Relaxed structures: Im-3m Fe(110) on Fm-3m NiSi2(111)

13 cells of Fe(110) on 6 of NiSi2(111), with [1-15] along [10-1]; the film is strained by +3.5% and −3.3% in the plane and −0.1% along its normal. The learned potential PET-MAD placed the film on the substrate, for up to three pairs of terminations. DFT then relaxed up to 6 Å on each side of the interface, with the rest of the substrate held and the rest of the film rigid, and the same atoms of each slab alone.

The interface (Fe78Ni24Si48), relaxed in r2SCAN+rVV10:
150
Lattice="-7.6007 0 0 1.9002 -9.8737 0 0 0 35.84" pbc="T T F"
Si -5.704 -7.676 6.522
Si -1.903 -7.676 6.522
Si -3.804 -4.384 6.522
Si -0.003 -4.384 6.522
Si -5.704 -1.093 6.522
Si -1.903 -1.093 6.522
Ni -1.904 -9.869 7.282
Ni 1.897 -9.869 7.282
Ni -3.804 -6.578 7.282
Ni -0.004 -6.578 7.282
Ni -5.704 -3.287 7.282
Ni -1.904 -3.287 7.282
Si -3.804 -8.772 8.002
Si -0.003 -8.772 8.002
Si -5.704 -5.481 8.002
Si -1.903 -5.481 8.002
Si -3.804 -2.189 8.002
Si -0.003 -2.189 8.002
Si -1.903 -9.872 9.57
Si 1.898 -9.872 9.57
Si -3.803 -6.581 9.57
Si -0.003 -6.581 9.57
Si -5.703 -3.29 9.57
Si -1.903 -3.29 9.57
Ni -3.803 -8.775 10.366
Ni -0.003 -8.775 10.366
Ni -5.703 -5.484 10.366
Ni -1.903 -5.484 10.366
Ni -3.803 -2.193 10.366
Ni -0.003 -2.193 10.366
Si -5.703 -7.678 11.116
Si -1.902 -7.678 11.116
Si -3.802 -4.387 11.116
Si -0.002 -4.387 11.116
Si -5.703 -1.096 11.116
Si -1.902 -1.096 11.116
Si -3.823 -8.742 12.692
Si -0.01 -8.75 12.675
Si -5.713 -5.466 12.685
Si -1.91 -5.456 12.681
Si -3.825 -2.173 12.684
Si -0.017 -2.188 12.673
Ni -1.906 -7.637 13.437
Ni -5.751 -1.073 13.437
Ni -1.908 -1.083 13.42
Ni -5.734 -7.651 13.47
Ni -3.823 -4.358 13.458
Ni -0.007 -4.376 13.475
Si -1.928 -9.848 14.155
Si -3.828 -6.556 14.249
Si -1.915 -3.267 14.245
Si 1.857 -9.834 14.268
Si -0.025 -6.552 14.328
Si -5.725 -3.255 14.276
Si -1.939 -1.061 15.749
Si -1.917 -7.618 15.787
Si -3.818 -4.339 15.816
Si -0.011 -4.348 15.844
Si -5.774 -1.048 15.783
Si -5.755 -7.63 15.856
Ni -1.948 -9.852 16.376
Ni -3.82 -6.568 16.523
Ni -1.909 -3.237 16.524
Ni 1.795 -9.809 16.573
Ni -5.711 -3.205 16.581
Ni -0.048 -6.522 16.676
Si -3.79 -8.81 17.261
Si -0.211 -8.78 17.348
Si -5.67 -5.406 17.288
Si -3.75 -2.108 17.313
Si -0.039 -2.102 17.286
Si -2.006 -5.41 17.399
Fe -2.001 -9.608 19.03
Fe -1.236 -7.276 19.136
Fe -2.579 -3.528 19.13
Fe -1.791 -1.248 19.082
Fe -6.681 -0.426 19.102
Fe -3.424 -5.794 19.219
Fe -0.474 -4.992 19.196
Fe 0.874 -8.828 19.342
Fe -6.124 -6.527 19.265
Fe -5.351 -4.229 19.28
Fe -4.061 -8.036 19.372
Fe 0.319 -2.73 19.423
Fe -4.705 -1.989 19.363
Fe -0.629 -9.182 21.195
Fe -2.619 -7.656 21.237
Fe -1.921 -5.378 21.204
Fe -1.217 -3.112 21.244
Fe -3.198 -1.578 21.21
Fe -0.457 -0.831 21.219
Fe -5.27 -0.058 21.204
Fe -5.43 -8.415 21.3
Fe 0.114 -6.909 21.254
Fe -4.693 -6.129 21.272
Fe 0.844 -4.629 21.275
Fe -3.947 -3.86 21.254
Fe -5.995 -2.336 21.334
Fe -1.987 -9.547 23.241
Fe -1.849 -1.194 23.246
Fe 0.769 -8.794 23.257
Fe -4.024 -8.027 23.264
Fe -1.265 -7.272 23.26
Fe -6.09 -6.509 23.275
Fe -3.296 -5.748 23.256
Fe -0.542 -4.995 23.258
Fe -5.349 -4.229 23.272
Fe -2.575 -3.471 23.261
Fe 0.186 -2.712 23.276
Fe -4.6 -1.945 23.266
Fe -6.667 -0.429 23.257
Fe -0.603 -9.164 25.273
Fe -5.427 -8.404 25.273
Fe -2.65 -7.645 25.273
Fe 0.128 -6.885 25.273
Fe -4.696 -6.126 25.273
Fe -1.919 -5.366 25.273
Fe 0.858 -4.607 25.273
Fe -3.965 -3.847 25.273
Fe -1.188 -3.088 25.273
Fe -6.011 -2.328 25.273
Fe -3.234 -1.569 25.273
Fe -0.457 -0.809 25.273
Fe -5.281 -0.05 25.273
Fe -1.992 -9.544 27.289
Fe 0.785 -8.784 27.289
Fe -4.038 -8.025 27.289
Fe -1.261 -7.265 27.289
Fe -6.085 -6.506 27.289
Fe -3.307 -5.746 27.289
Fe -0.53 -4.987 27.289
Fe -5.354 -4.227 27.289
Fe -2.576 -3.468 27.289
Fe 0.201 -2.708 27.289
Fe -4.623 -1.948 27.289
Fe -1.846 -1.189 27.289
Fe -6.669 -0.43 27.289
Fe -0.603 -9.164 29.304
Fe -5.427 -8.404 29.304
Fe -2.65 -7.645 29.304
Fe 0.128 -6.885 29.304
Fe -4.696 -6.126 29.304
Fe -1.919 -5.366 29.304
Fe 0.858 -4.607 29.304
Fe -3.965 -3.847 29.304
Fe -1.188 -3.088 29.304
Fe -6.011 -2.328 29.304
Fe -3.234 -1.569 29.304
Fe -0.457 -0.809 29.304
Fe -5.281 -0.05 29.304

The strained slab of Im-3m Fe(110) alone (Fe78), relaxed in r2SCAN+rVV10:
78
Lattice="-7.6007 0 0 1.9002 -9.8737 0 0 0 24" pbc="T T F"
Fe -2.019 -9.503 6.977
Fe 0.758 -8.743 6.977
Fe -4.066 -7.984 6.977
Fe -1.289 -7.224 6.977
Fe -6.112 -6.465 6.977
Fe -3.335 -5.705 6.977
Fe -0.558 -4.946 6.977
Fe -5.381 -4.186 6.977
Fe -2.604 -3.427 6.977
Fe 0.173 -2.667 6.977
Fe -4.651 -1.908 6.977
Fe -1.873 -1.148 6.977
Fe -6.697 -0.389 6.977
Fe -0.631 -9.123 8.972
Fe -5.455 -8.364 8.972
Fe -2.677 -7.604 8.972
Fe 0.1 -6.845 8.972
Fe -4.724 -6.085 8.972
Fe -1.946 -5.325 8.972
Fe 0.831 -4.566 8.972
Fe -3.993 -3.806 8.972
Fe -1.216 -3.047 8.972
Fe -6.039 -2.287 8.972
Fe -3.262 -1.528 8.972
Fe -0.485 -0.768 8.972
Fe -5.308 -0.009 8.972
Fe -2.02 -9.503 10.991
Fe 0.758 -8.743 10.991
Fe -4.066 -7.984 10.991
Fe -1.289 -7.224 10.991
Fe -6.112 -6.465 10.991
Fe -3.335 -5.705 10.991
Fe -0.558 -4.946 10.991
Fe -5.381 -4.186 10.991
Fe -2.604 -3.427 10.991
Fe 0.173 -2.667 10.991
Fe -4.651 -1.907 10.991
Fe -1.873 -1.148 10.991
Fe -6.697 -0.389 10.991
Fe -0.631 -9.123 13.008
Fe -5.455 -8.363 13.008
Fe -2.677 -7.604 13.008
Fe 0.1 -6.844 13.008
Fe -4.724 -6.085 13.008
Fe -1.947 -5.325 13.008
Fe 0.831 -4.566 13.008
Fe -3.993 -3.806 13.008
Fe -1.216 -3.047 13.008
Fe -6.039 -2.287 13.008
Fe -3.262 -1.528 13.008
Fe -0.485 -0.768 13.008
Fe -5.308 -0.009 13.008
Fe -2.02 -9.503 15.023
Fe 0.758 -8.743 15.023
Fe -4.066 -7.984 15.023
Fe -1.289 -7.224 15.023
Fe -6.112 -6.465 15.023
Fe -3.335 -5.705 15.023
Fe -0.558 -4.946 15.023
Fe -5.381 -4.186 15.023
Fe -2.604 -3.427 15.023
Fe 0.173 -2.667 15.023
Fe -4.651 -1.907 15.023
Fe -1.873 -1.148 15.023
Fe -6.697 -0.389 15.023
Fe -0.631 -9.123 17.039
Fe -5.455 -8.363 17.039
Fe -2.677 -7.604 17.039
Fe 0.1 -6.844 17.039
Fe -4.724 -6.085 17.039
Fe -1.947 -5.325 17.039
Fe 0.831 -4.566 17.039
Fe -3.993 -3.806 17.039
Fe -1.216 -3.047 17.039
Fe -6.039 -2.287 17.039
Fe -3.262 -1.528 17.039
Fe -0.485 -0.768 17.039
Fe -5.308 -0.009 17.039
